Relaxed structures: Pm-3m ZrRu(100) on P-6m2 MoP(10-10)

1 cell of ZrRu(100) on 1 of MoP(10-10), with [001] along [0001]; the film is strained by −0.8% and −2.3% in the plane and +0.8% along its normal. The learned potential PET-MAD placed the film on the substrate, for up to three pairs of terminations. DFT then relaxed up to 6 Å on each side of the interface, with the rest of the substrate held and the rest of the film rigid, and the same atoms of each slab alone.

The interface (5 Mo, 5 P, 4 Ru and 4 Zr atoms), relaxed in r2SCAN+rVV10:
18
Lattice="3.18 0 0 0 3.2292 0 0 0 38.4" pbc="T T F"
Mo 3.179 3.227 6.687
P 1.589 1.611 7.391
Mo 3.179 1.614 9.295
P 1.587 0.001 10.22
Mo 0 0 12.087
P 1.59 1.615 13.019
Mo 3.18 1.615 14.876
P 1.59 0 15.804
Mo 3.179 0.001 17.653
P 1.589 1.616 18.625
Ru 3.179 1.618 20.334
Zr 1.589 0.004 21.894
Ru 3.177 1.622 23.513
Zr 1.586 0.011 25.166
Ru 3.176 1.626 26.779
Zr 1.589 0.013 28.417
Ru 3.175 1.625 30.113
Zr 1.586 0.014 31.718

The strained slab of Pm-3m ZrRu(100) alone (4 Ru and 4 Zr atoms), relaxed in r2SCAN+rVV10:
8
Lattice="3.18 0 0 0 3.2292 0 0 0 25.6" pbc="T T F"
Ru 3.17 1.634 7.173
Zr 1.581 0.019 8.523
Ru 3.17 1.634 10.233
Zr 1.58 0.02 11.819
Ru 3.171 1.634 13.462
Zr 1.583 0.022 15.099
Ru 3.17 1.633 16.796
Zr 1.58 0.023 18.401

The interface (5 Mo, 5 P, 4 Ru and 4 Zr atoms), relaxed in r2SCAN+rVV10:
18
Lattice="3.18 0 0 0 3.2292 0 0 0 38.4" pbc="T T F"
Mo 3.179 3.227 6.585
P 1.589 1.611 7.289
Mo 3.179 1.614 9.193
P 1.587 0.001 10.118
Mo 0 0 11.985
P 1.59 1.615 12.917
Mo 0 1.615 14.778
P 1.59 0 15.705
Mo 0.001 0.001 17.529
P 1.591 1.615 18.559
Zr 1.593 0.001 20.625
Ru 0.004 1.618 22.329
Zr 1.595 0.005 23.949
Ru 0.004 1.62 25.592
Zr 1.595 0.008 27.252
Ru 0.003 1.619 28.821
Zr 1.594 0.001 30.568
Ru 0.003 1.615 31.855

The strained slab of Pm-3m ZrRu(100) alone (4 Ru and 4 Zr atoms), relaxed in r2SCAN+rVV10:
8
Lattice="3.18 0 0 0 3.2292 0 0 0 25.6" pbc="T T F"
Zr 1.607 0.021 7.292
Ru 0.008 1.632 8.812
Zr 1.597 0.017 10.521
Ru 0.008 1.633 12.131
Zr 1.599 0.019 13.794
Ru 0.006 1.63 15.363
Zr 1.597 0.012 17.109
Ru 0.007 1.627 18.397
